Relaxed structures: Al on GaSb(110)

The contact is strained to fit the semiconductor's face, in one or more orientations, and the learned potential PET-MAD chose the terminations. DFT then relaxed each cell, with the semiconductor's middle held.

A periodic cell with two interfaces (Al64Ga35Sb36), relaxed in r2SCAN:
135
Lattice="0 6.1322 0 -13.0083 0 0 6.5292 0.9365 40.2722" pbc="T T T"
Sb -10.84 1.533 1.084
Sb -6.504 1.533 1.084
Sb -2.168 1.533 1.084
Ga -8.672 6.132 1.084
Ga -4.336 6.132 1.084
Ga 0 6.132 1.084
Ga -10.84 3.066 3.252
Ga -6.504 3.066 3.252
Ga -2.168 3.066 3.252
Sb -8.672 4.599 3.252
Sb -4.336 4.599 3.252
Sb 0 4.599 3.252
Sb -10.84 1.533 5.42
Sb -6.504 1.533 5.42
Sb -2.168 1.533 5.42
Ga -8.672 6.132 5.42
Ga -4.336 6.132 5.42
Ga 0 6.132 5.42
Ga -10.86 3.117 7.548
Ga -2.184 3.025 7.626
Ga -6.481 3.066 7.59
Sb -8.664 4.589 7.555
Sb -4.316 4.599 7.608
Sb -0.04 4.602 7.581
Ga -8.712 6.211 9.636
Sb -6.482 1.488 9.726
Sb -10.872 1.582 9.688
Ga 0.015 6.163 9.72
Ga -4.327 6.082 9.82
Sb -2.182 1.556 9.861
Sb -8.754 4.51 11.644
Al -6.561 3.029 11.88
Sb 0.105 4.649 11.896
Ga -10.842 2.883 12
Al -2.137 3.147 12.064
Sb -4.417 4.632 12.069
Al -10.131 1.457 14.026
Ga -7.263 1.944 14.069
Al -8.473 5.314 14.133
Ga -5.694 5.914 14.128
Al 0.309 6.143 14.131
Al -1.071 2.304 14.244
Al 2.347 5.563 15.911
Al -5.399 1.81 16.039
Al 1.057 1.903 16.034
Al -9.376 3.171 15.973
Al -6.738 4.242 16.009
Al -0.26 4.256 16.009
Al -1.641 0.478 16.082
Al -2.884 2.983 16.098
Al -4.133 5.432 16.146
Al -8.08 0.689 16.257
Al -10.035 1.231 18.038
Al 1.692 3.687 18.018
Al 0.4 6.135 18.035
Al -3.54 1.183 18.134
Al -0.936 2.398 18.1
Al -7.381 2.479 18.119
Al -2.167 4.838 18.118
Al -8.735 4.863 18.101
Al -6.109 6.11 18.103
Al -4.806 3.659 18.151
Al -8.066 0.577 20.119
Al -1.554 0.582 20.128
Al 1.038 1.805 20.11
Al -9.359 3.031 20.124
Al -0.245 4.267 20.115
Al 2.349 5.489 20.076
Al -5.457 1.8 20.191
Al -2.852 3.037 20.197
Al -6.739 4.26 20.156
Al -4.152 5.476 20.206
Al 2.974 1.155 22.125
Al 1.724 3.632 22.148
Al -3.51 1.214 22.231
Al -7.42 2.383 22.172
Al -0.868 2.435 22.158
Al -8.691 4.864 22.16
Al -2.208 4.882 22.224
Al -6.1 6.08 22.195
Al 0.363 6.064 22.175
Al -4.812 3.66 22.276
Al 2.348 5.401 24.122
Al 1.044 1.77 24.223
Al 3.659 2.958 24.154
Al -8.011 6.667 24.188
Al -1.516 0.632 24.256
Al -5.449 1.761 24.309
Al -2.826 3.03 24.292
Al -6.819 4.117 24.266
Al -0.298 4.204 24.274
Al -4.063 5.594 24.33
Al 3.122 1.013 26.067
Al -4.686 3.657 26.13
Al -6.208 5.93 26.111
Al 1.551 3.595 26.201
Al 4.23 4.555 26.245
Al -2.113 5.012 26.199
Al 0.5 6.114 26.226
Al -2.057 0.753 28.111
Ga -6.461 0.904 28.341
Sb -0.042 2.618 28.262
Sb 4.412 2.584 28.252
Ga 2.043 0.919 28.393
Sb -4.235 2.381 28.414
Ga -4.257 4.023 30.512
Ga -0.002 4.007 30.542
Ga 4.372 3.989 30.539
Sb -6.469 5.52 30.513
Sb 2.198 5.509 30.533
Sb -2.114 5.593 30.49
Ga -6.463 0.926 32.679
Ga -2.145 0.945 32.688
Ga 2.193 0.935 32.69
Sb 4.367 2.449 32.688
Sb -4.305 2.482 32.679
Sb 0.027 2.464 32.69
Ga -4.311 4.003 34.852
Ga 0.025 4.003 34.852
Ga 4.361 4.003 34.852
Sb -6.479 5.536 34.852
Sb -2.143 5.536 34.852
Sb 2.193 5.536 34.852
Ga -6.479 0.936 37.02
Ga -2.143 0.936 37.02
Ga 2.193 0.936 37.02
Sb -4.311 2.47 37.02
Sb 0.025 2.47 37.02
Sb 4.361 2.47 37.02
Ga -4.311 4.003 39.188
Ga 0.025 4.003 39.188
Ga 4.361 4.003 39.188
Sb -6.479 5.536 39.188
Sb -2.143 5.536 39.188
Sb 2.193 5.536 39.188

A periodic cell with two interfaces (Al78Ga47Sb48), relaxed in r2SCAN:
173
Lattice="8.6722 0 0 0 12.2643 0 -0.2609 -1.8566 38.6379" pbc="T T T"
Ga 0 0 1.084
Ga 4.336 0 1.084
Sb 2.168 1.533 1.084
Sb 6.504 1.533 1.084
Ga 0 6.132 1.084
Ga 4.336 6.132 1.084
Sb 2.168 7.665 1.084
Sb 6.504 7.665 1.084
Ga 2.168 3.066 3.252
Ga 6.504 3.066 3.252
Sb 0 4.599 3.252
Sb 4.336 4.599 3.252
Ga 2.168 9.198 3.252
Ga 6.504 9.198 3.252
Sb 0 10.731 3.252
Sb 4.336 10.731 3.252
Ga 0 0 5.42
Ga 4.336 0 5.42
Sb 2.168 1.533 5.42
Sb 6.504 1.533 5.42
Ga 0 6.132 5.42
Ga 4.336 6.132 5.42
Sb 2.168 7.665 5.42
Sb 6.504 7.665 5.42
Ga 2.166 3.077 7.564
Ga 6.528 3.099 7.556
Sb 0.012 4.618 7.575
Sb 4.324 4.603 7.564
Ga 2.15 9.197 7.609
Ga 6.478 9.175 7.633
Sb -0.017 10.697 7.58
Sb 4.323 10.727 7.596
Ga 0.093 -0.035 9.726
Ga 4.383 0.088 9.691
Sb 6.612 1.518 9.674
Sb 2.186 1.572 9.741
Ga 4.236 6.23 9.654
Ga -0.005 6.128 9.751
Sb 6.464 7.64 9.823
Sb 2.081 7.764 9.862
Sb 4.278 4.495 11.632
Ga 6.497 3.047 11.805
Sb -0.002 4.628 11.952
Sb 4.821 11.118 12.003
Al 2.128 2.939 12.064
Ga 5.847 8.631 12.26
Sb 0.394 11.218 12.277
Ga 1.637 8.532 12.501
Al 6.727 -0.311 13.83
Al 1.946 1.053 13.925
Al 0.13 6.546 13.893
Al 3.936 7.87 13.905
Al 7.816 9.116 13.871
Al 2.918 10.652 13.864
Al 5.89 2.312 14.116
Al 4.836 5.233 14.099
Al 4.336 0.38 15.285
Al 8.258 1.693 15.312
Al 7.242 4.409 15.346
Al 2.466 5.864 15.293
Al 6.373 7.152 15.26
Al 1.544 8.577 15.316
Al 5.367 9.898 15.28
Al 3.46 3.13 15.355
Al 0.522 11.238 15.355
Al 1.016 3.783 16.581
Al 0.058 6.479 16.648
Al 6.807 -0.346 16.663
Al 2.004 1.054 16.68
Al 3.927 7.858 16.696
Al 7.758 9.189 16.655
Al 2.951 10.586 16.686
Al 5.84 2.388 16.812
Al 4.885 5.127 16.813
Al 2.458 5.812 18.032
Al 4.402 0.36 18.056
Al 8.268 1.692 18.052
Al 3.445 3.105 18.12
Al 7.297 4.437 18.091
Al 6.339 7.143 18.069
Al 1.516 8.523 18.055
Al 5.359 9.895 18.052
Al 0.554 11.243 18.072
Al 2.01 1.044 19.426
Al 1.032 3.729 19.392
Al 0.066 6.474 19.432
Al 7.779 9.171 19.417
Al 6.82 -0.338 19.475
Al 5.848 2.383 19.521
Al 4.88 5.106 19.537
Al 3.942 7.835 19.475
Al 2.942 10.566 19.47
Al 8.253 1.653 20.839
Al 2.472 5.788 20.82
Al 1.544 8.508 20.816
Al 0.539 11.23 20.81
Al 4.416 0.33 20.855
Al 3.465 3.057 20.944
Al 7.301 4.39 20.852
Al 6.331 7.141 20.915
Al 5.368 9.866 20.865
Al 2.034 0.981 22.13
Al 7.767 9.166 22.119
Al 1.046 3.69 22.151
Al 0.074 6.441 22.226
Al 6.844 -0.381 22.295
Al 5.899 2.346 22.322
Al 3.954 7.801 22.3
Al 2.948 10.521 22.26
Al 4.935 5.067 22.37
Al 0.565 -1.067 23.536
Al 2.487 5.722 23.527
Al 1.498 8.47 23.528
Al 4.43 0.27 23.585
Al 8.34 1.615 23.562
Al 7.386 4.406 23.589
Al 5.392 9.898 23.663
Al 6.183 7.02 23.849
Al 3.711 3.124 23.91
Al 2.032 1.144 24.775
Al 7.839 9.036 24.766
Al 1.152 3.687 24.879
Al 0.044 6.443 24.999
Ga 3.732 8.044 25.003
Al 6.091 2.073 25.086
Ga 7.726 3.688 26.4
Ga 4.397 3.982 26.396
Sb 2.338 6.076 26.505
Al 4.118 10.214 26.496
Sb 6.275 6.029 26.568
Sb 6.093 -0.185 26.722
Ga 8.25 10.51 26.734
Sb 1.924 -0.49 26.832
Sb 8.356 2.698 28.843
Sb 4.069 2.786 28.834
Ga 1.915 1.224 28.891
Ga 1.957 7.395 28.876
Ga 6.27 7.356 28.917
Sb 4.133 8.917 28.875
Sb 8.419 8.905 28.875
Ga 6.171 1.186 28.992
Ga 4.052 4.284 31.034
Ga 8.407 4.255 31.017
Sb 1.89 5.82 31.023
Sb 6.241 5.789 31.049
Sb 6.248 -0.36 31.104
Sb 1.915 -0.31 31.058
Ga 4.074 10.413 31.065
Ga 8.435 10.4 31.06
Ga 1.907 1.21 33.218
Ga 6.243 1.21 33.218
Sb 4.075 2.743 33.218
Sb 8.411 2.743 33.218
Ga 1.907 7.342 33.218
Ga 6.243 7.342 33.218
Sb 4.075 8.875 33.218
Sb 8.411 8.875 33.218
Sb 1.907 -0.324 35.386
Sb 6.243 -0.324 35.386
Ga 4.075 4.276 35.386
Ga 8.411 4.276 35.386
Sb 1.907 5.809 35.386
Sb 6.243 5.809 35.386
Ga 4.075 10.408 35.386
Ga 8.411 10.408 35.386
Ga 1.907 1.21 37.554
Ga 6.243 1.21 37.554
Sb 4.075 2.743 37.554
Sb 8.411 2.743 37.554
Ga 1.907 7.342 37.554
Ga 6.243 7.342 37.554
Sb 4.075 8.875 37.554
Sb 8.411 8.875 37.554

A periodic cell with two interfaces (Al85Ga48Sb48), relaxed in r2SCAN:
181
Lattice="-8.6722 0 0 -4.3361 -12.2643 0 2.8847 4.0233 39.9305" pbc="T T T"
Sb -10.84 -10.731 1.084
Sb -6.504 -10.731 1.084
Ga -8.672 -6.132 1.084
Ga -4.336 -6.132 1.084
Sb -6.504 -4.599 1.084
Sb -2.168 -4.599 1.084
Ga -4.336 0 1.084
Ga 0 0 1.084
Ga -10.84 -9.198 3.252
Ga -6.504 -9.198 3.252
Sb -8.672 -7.665 3.252
Sb -4.336 -7.665 3.252
Ga -6.504 -3.066 3.252
Ga -2.168 -3.066 3.252
Sb -8.672 -1.533 3.252
Sb -4.336 -1.533 3.252
Sb -10.84 -10.731 5.42
Sb -6.504 -10.731 5.42
Ga -8.672 -6.132 5.42
Ga -4.336 -6.132 5.42
Sb -6.504 -4.599 5.42
Sb -2.168 -4.599 5.42
Ga -4.336 0 5.42
Ga 0 0 5.42
Ga -10.846 -9.195 7.576
Ga -6.51 -9.19 7.601
Sb -8.687 -7.675 7.58
Sb -4.334 -7.675 7.577
Ga -6.516 -3.07 7.585
Ga -2.178 -3.098 7.635
Sb -8.685 -1.541 7.578
Sb -4.344 -1.541 7.578
Ga -4.337 -6.164 9.749
Sb -6.518 -4.679 9.707
Ga -4.355 0.092 9.659
Ga -0.012 0.085 9.666
Sb -6.519 -10.69 9.794
Sb -10.857 -10.649 9.782
Ga -8.705 -6.16 9.751
Sb -2.186 -4.615 9.864
Ga -6.511 -3.158 11.838
Sb -8.639 -1.521 11.762
Sb -4.402 -1.507 11.754
Sb -8.515 -7.663 12.012
Sb -4.552 -7.656 12.007
Ga -10.876 -9.249 12.116
Ga -2.195 -3.066 12.074
Ga -6.532 -9.557 12.244
Al -10.857 -10.821 14.28
Al -8.011 -5.933 14.27
Al -5.041 -5.931 14.266
Al -7.99 -0.925 14.335
Al -5.044 -0.92 14.333
Al -7.948 -10.724 14.372
Al -5.091 -10.735 14.376
Al -6.54 -3.557 14.364
Al -3.589 -3.536 14.385
Al -0.775 -3.525 14.397
Al -9.482 -8.39 14.534
Al -3.538 -8.375 14.534
Al -2.176 -5.915 14.472
Al -2.184 -0.937 14.504
Al -6.514 -6.745 16.544
Al -6.531 -1.79 16.604
Al -3.657 -1.822 16.641
Al -0.727 -1.821 16.645
Al -10.847 -9.224 16.749
Al -7.939 -9.156 16.66
Al -5.101 -9.156 16.662
Al -9.362 -6.696 16.669
Al -3.666 -6.698 16.68
Al -7.962 -4.263 16.677
Al -5.097 -4.266 16.677
Al -2.181 -4.268 16.683
Al -5.077 0.646 16.699
Al 0.712 0.638 16.682
Al -2.186 0.692 16.684
Al -6.524 -9.967 18.949
Al -3.655 -9.959 18.947
Al -7.953 -7.514 18.921
Al -5.099 -7.505 18.918
Al -9.393 -5.069 18.947
Al -6.521 -5.083 18.915
Al -7.946 -2.611 18.905
Al -5.087 -2.602 18.902
Al -2.195 -2.597 18.905
Al -6.528 -0.151 18.942
Al -3.65 -0.157 18.924
Al -0.738 -0.165 18.924
Al -9.407 -9.971 18.962
Al -2.18 -7.499 18.956
Al -3.628 -5.056 18.96
Al -9.412 -8.323 21.217
Al -6.522 -8.312 21.231
Al -3.644 -8.315 21.182
Al -7.972 -5.894 21.229
Al -5.082 -5.882 21.215
Al -2.176 -5.881 21.229
Al -6.523 -3.418 21.157
Al -3.639 -3.42 21.186
Al -0.752 -3.406 21.17
Al -7.969 -0.951 21.206
Al -5.073 -0.975 21.192
Al -2.206 -0.973 21.187
Al -6.53 1.497 21.206
Al -3.63 1.509 21.21
Al -0.749 1.498 21.212
Al -7.964 -4.234 23.403
Al -5.068 -4.201 23.422
Al -2.197 -4.205 23.417
Al -5.076 0.711 23.404
Al -2.178 0.715 23.409
Al -10.875 -9.086 23.531
Al -5.059 -9.088 23.541
Al -7.969 -9.045 23.536
Al -9.428 -6.654 23.528
Al -3.632 -6.683 23.502
Al -6.517 -1.764 23.459
Al -0.735 -1.781 23.453
Al -3.624 -1.748 23.497
Al 0.703 0.74 23.488
Al -6.505 -6.665 23.556
Al -7.963 -2.646 25.644
Al -0.731 -0.092 25.642
Al -9.387 -5.019 25.729
Al -6.53 -5.015 25.744
Al -3.624 -5.025 25.749
Al -5.061 -2.651 25.719
Al -2.177 -2.638 25.712
Al -6.525 -0.062 25.65
Al -3.609 -0.021 25.74
Al -2.217 2.362 25.744
Al -5.054 2.339 25.759
Ga -10.032 -8.355 27.699
Ga -5.873 -8.363 27.702
Sb -3.617 -6.82 27.803
Sb -7.945 -6.524 27.785
Ga -5.75 -2.178 28.115
Ga -1.474 -2.165 28.107
Sb 0.731 -0.511 28.086
Sb -3.612 -0.56 28.365
Ga -3.612 -5.315 30.064
Ga -7.947 -5.242 30.142
Sb -5.774 2.633 30.113
Sb -1.454 2.626 30.111
Sb -5.771 -3.748 30.22
Sb -1.452 -3.748 30.207
Ga 0.725 1.11 30.238
Ga -3.618 1.14 30.337
Sb -7.951 -6.723 32.345
Sb -3.616 -6.699 32.341
Ga -5.779 -2.118 32.331
Ga -1.453 -2.122 32.326
Sb 0.719 -0.567 32.317
Ga -10.133 -8.221 32.354
Ga -5.771 -8.223 32.352
Sb -3.615 -0.567 32.362
Ga -7.956 -5.175 34.51
Ga -3.619 -5.175 34.51
Sb -5.788 -3.642 34.51
Sb -1.451 -3.642 34.51
Ga -3.619 0.957 34.51
Ga 0.717 0.957 34.51
Sb -5.788 2.49 34.51
Sb -1.451 2.49 34.51
Ga -10.124 -8.241 36.678
Ga -5.788 -8.241 36.678
Sb -7.956 -6.708 36.678
Sb -3.619 -6.708 36.678
Ga -5.788 -2.109 36.678
Ga -1.451 -2.109 36.678
Sb -3.619 -0.576 36.678
Sb 0.717 -0.576 36.678
Ga -7.956 -5.175 38.846
Ga -3.619 -5.175 38.846
Sb -5.788 -3.642 38.846
Sb -1.451 -3.642 38.846
Ga -3.619 0.957 38.846
Ga 0.717 0.957 38.846
Sb -5.788 2.49 38.846
Sb -1.451 2.49 38.846

A periodic cell with two interfaces (Al81Ga52Sb52), relaxed in r2SCAN:
185
Lattice="8.6722 0 0 0 12.2643 0 4.2822 -4.1514 41.5812" pbc="T T T"
Ga 4.336 0 1.084
Ga 8.672 0 1.084
Sb 2.168 1.533 1.084
Sb 6.504 1.533 1.084
Ga 4.336 6.132 1.084
Ga 8.672 6.132 1.084
Sb 2.168 7.665 1.084
Sb 6.504 7.665 1.084
Ga 2.168 3.066 3.252
Ga 6.504 3.066 3.252
Sb 4.336 4.599 3.252
Sb 8.672 4.599 3.252
Ga 2.168 9.198 3.252
Ga 6.504 9.198 3.252
Sb 4.336 10.731 3.252
Sb 8.672 10.731 3.252
Ga 4.336 0 5.42
Ga 8.672 0 5.42
Sb 2.168 1.533 5.42
Sb 6.504 1.533 5.42
Ga 4.336 6.132 5.42
Ga 8.672 6.132 5.42
Sb 2.168 7.665 5.42
Sb 6.504 7.665 5.42
Ga 2.167 3.082 7.568
Ga 6.496 3.076 7.586
Sb 4.33 4.597 7.591
Sb 8.669 4.589 7.589
Ga 2.16 9.202 7.587
Ga 6.502 9.186 7.596
Sb 4.337 10.74 7.599
Sb 8.664 10.75 7.606
Ga 4.333 0.073 9.732
Ga 8.674 0.106 9.731
Sb 2.153 7.604 9.717
Sb 6.492 7.562 9.71
Sb 2.178 1.615 9.768
Sb 6.492 1.618 9.803
Ga 4.308 6.057 9.813
Ga 8.674 6.055 9.806
Ga 6.521 9.218 11.726
Ga 2.141 9.259 11.752
Sb 4.351 10.709 11.798
Sb 8.639 10.755 11.799
Ga 6.472 3.119 12.039
Ga 2.164 3.01 12.055
Sb 8.688 4.607 12.081
Sb 4.302 4.666 12.12
Sb 2.077 1.068 13.955
Sb 6.401 1.367 14.111
Al 4.438 6.508 14.148
Sb 2.169 8.003 14.101
Sb 6.644 8.106 14.112
Ga 8.703 6.309 14.169
Ga 4.322 -0.503 14.261
Ga 8.503 -0.515 14.3
Al 7.67 9.97 16.115
Al 1.886 9.809 16.252
Al 4.758 10.11 16.257
Al 4.795 1.8 16.446
Al 1.903 1.908 16.447
Al 1.808 5.867 16.43
Al 7.751 1.822 16.477
Ga 4.82 5.725 16.504
Al 7.654 5.793 16.488
Al 6.266 -0.27 17.698
Al 9.153 -0.253 17.652
Al 3.31 -0.238 17.663
Al 3.348 3.834 17.707
Al 3.372 7.92 17.667
Al 6.209 7.909 17.665
Al 9.057 7.939 17.68
Al 6.252 3.777 17.77
Al 9.124 3.841 17.771
Al 4.78 9.97 19.073
Al 7.68 9.965 19.054
Al 10.565 9.958 19.084
Al 4.79 1.775 19.168
Al 7.679 1.775 19.197
Al 10.578 1.773 19.17
Al 4.775 5.862 19.183
Al 7.695 5.862 19.21
Al 10.558 5.886 19.177
Al 3.345 7.901 20.445
Al 3.331 -0.27 20.452
Al 6.228 -0.265 20.457
Al 9.142 -0.271 20.452
Al 3.342 3.827 20.492
Al 6.226 3.822 20.507
Al 9.132 3.826 20.519
Al 6.228 7.901 20.454
Al 9.118 7.903 20.455
Al 4.785 9.93 21.814
Al 7.68 9.94 21.801
Al 10.576 9.944 21.823
Al 4.776 1.778 21.861
Al 7.68 1.776 21.87
Al 10.579 1.779 21.882
Al 4.78 5.856 21.939
Al 7.681 5.856 21.947
Al 10.574 5.87 21.927
Al 3.337 -0.28 23.244
Al 6.23 -0.282 23.237
Al 9.136 -0.277 23.224
Al 3.35 3.809 23.317
Al 6.226 3.809 23.304
Al 9.123 3.806 23.31
Al 3.334 7.892 23.283
Al 6.239 7.898 23.277
Al 9.136 7.889 23.279
Al 4.803 -2.349 24.544
Al 7.676 -2.34 24.52
Al 10.582 -2.329 24.553
Al 4.779 1.749 24.575
Al 7.69 1.742 24.56
Al 10.566 1.752 24.599
Al 10.572 5.839 24.67
Al 4.788 5.86 24.683
Al 7.679 5.856 24.7
Al 6.252 -0.359 25.977
Al 3.313 -0.304 26.033
Al 9.131 -0.299 25.979
Al 6.266 7.862 26.05
Al 3.384 3.792 26.092
Al 6.215 3.781 26.079
Al 9.075 3.82 26.071
Al 3.317 7.892 26.069
Al 9.162 7.881 26.085
Al 4.807 -2.314 27.277
Al 7.732 -2.31 27.252
Al 10.572 -2.246 27.283
Al 4.811 1.596 27.278
Al 7.639 1.653 27.269
Al 10.523 1.729 27.346
Al 10.572 5.668 27.507
Al 4.775 5.961 27.504
Al 7.686 5.867 27.623
Ga 4.288 7.607 29.495
Ga 8.483 7.603 29.475
Sb 6.373 -2.804 29.623
Ga 8.644 2.18 29.598
Ga 4.391 2.302 29.646
Sb 10.811 3.828 29.643
Sb 6.573 3.974 29.599
Sb 10.727 9.187 29.777
Ga 10.792 -1.135 31.692
Ga 6.432 -1.048 31.707
Sb 4.265 0.503 31.673
Sb 8.637 0.457 31.67
Sb 4.305 6.549 31.949
Ga 6.474 5.056 32.002
Ga 10.772 5.091 31.989
Sb 8.599 6.588 31.958
Sb 6.451 -2.55 33.947
Ga 8.624 1.909 33.945
Sb 10.799 -2.553 33.969
Ga 4.27 1.913 33.956
Sb 6.448 3.424 34.038
Sb 10.782 3.45 34.032
Ga 4.287 8.175 34.022
Ga 8.627 8.196 34.033
Ga 6.45 -1.085 36.161
Ga 10.786 -1.085 36.161
Sb 4.282 0.448 36.161
Sb 8.618 0.448 36.161
Ga 6.45 5.047 36.161
Ga 10.786 5.047 36.161
Sb 4.282 6.58 36.161
Sb 8.618 6.58 36.161
Sb 6.45 -2.618 38.329
Sb 10.786 -2.618 38.329
Ga 4.282 1.981 38.329
Ga 8.618 1.981 38.329
Sb 6.45 3.514 38.329
Sb 10.786 3.514 38.329
Ga 4.282 8.113 38.329
Ga 8.618 8.113 38.329
Ga 6.45 -1.085 40.497
Ga 10.786 -1.085 40.497
Sb 4.282 0.448 40.497
Sb 8.618 0.448 40.497
Ga 6.45 5.047 40.497
Ga 10.786 5.047 40.497
Sb 4.282 6.58 40.497
Sb 8.618 6.58 40.497
